Relaxed structures: Y2PCl3

Biaxial strain was applied to Y2PCl3 in the (100) plane. Positive strain is tensile. Indices refer to the conventional cell of the ordered crystal (P4/mmm). On the tetragonal axes of the simpler crystal in which P and Cl aren't told apart, (100) is of the type {110}. The atoms and the rest of the lattice relaxed, so that the only stress is the imposed one.

Y2PCl3 (P4/mmm), -1.5% biaxial strain in the (100) plane, relaxed in PBEsol (VASP):
{"group": "Pmmm", "cell": {"a": 5.152, "b": 5.389, "c": 5.486}, "sites": [["Cl", "1a", 0, 0, 0], ["Cl", "1d", 0.5, 0, 0.5], ["Cl", "1f", 0.5, 0.5, 0], ["P", "1g", 0, 0.5, 0.5], ["Y", "1c", 0, 0, 0.5], ["Y", "1e", 0, 0.5, 0]]}

Y2PCl3 (P4/mmm), -0.75% biaxial strain in the (100) plane, relaxed in PBEsol (VASP):
{"group": "Pmmm", "cell": {"a": 5.191, "b": 5.43, "c": 5.479}, "sites": [["Cl", "1a", 0, 0, 0], ["Cl", "1d", 0.5, 0, 0.5], ["Cl", "1f", 0.5, 0.5, 0], ["P", "1g", 0, 0.5, 0.5], ["Y", "1c", 0, 0, 0.5], ["Y", "1e", 0, 0.5, 0]]}

Y2PCl3 (P4/mmm), +0.75% biaxial strain in the (100) plane, relaxed in PBEsol (VASP):
{"group": "Pmmm", "cell": {"a": 5.27, "b": 5.464, "c": 5.512}, "sites": [["Cl", "1a", 0, 0, 0], ["Cl", "1d", 0.5, 0, 0.5], ["Cl", "1f", 0.5, 0.5, 0], ["P", "1g", 0, 0.5, 0.5], ["Y", "1c", 0, 0, 0.5], ["Y", "1e", 0, 0.5, 0]]}

Y2PCl3 (P4/mmm), +1.5% biaxial strain in the (100) plane, relaxed in PBEsol (VASP):
{"group": "Pmmm", "cell": {"a": 5.309, "b": 5.456, "c": 5.553}, "sites": [["Cl", "1a", 0, 0, 0], ["Cl", "1d", 0.5, 0, 0.5], ["Cl", "1f", 0.5, 0.5, 0], ["P", "1g", 0, 0.5, 0.5], ["Y", "1c", 0, 0, 0.5], ["Y", "1e", 0, 0.5, 0]]}

Y2PCl3 (P4/mmm), +1.5% biaxial strain in the (100) plane, other dimensions held, relaxed in PBEsol (VASP):
{"group": "Pmmm", "cell": {"a": 5.309, "b": 5.471, "c": 5.553}, "sites": [["Cl", "1a", 0, 0, 0], ["Cl", "1d", 0.5, 0, 0.5], ["Cl", "1f", 0.5, 0.5, 0], ["P", "1g", 0, 0.5, 0.5], ["Y", "1c", 0, 0, 0.5], ["Y", "1e", 0, 0.5, 0]]}
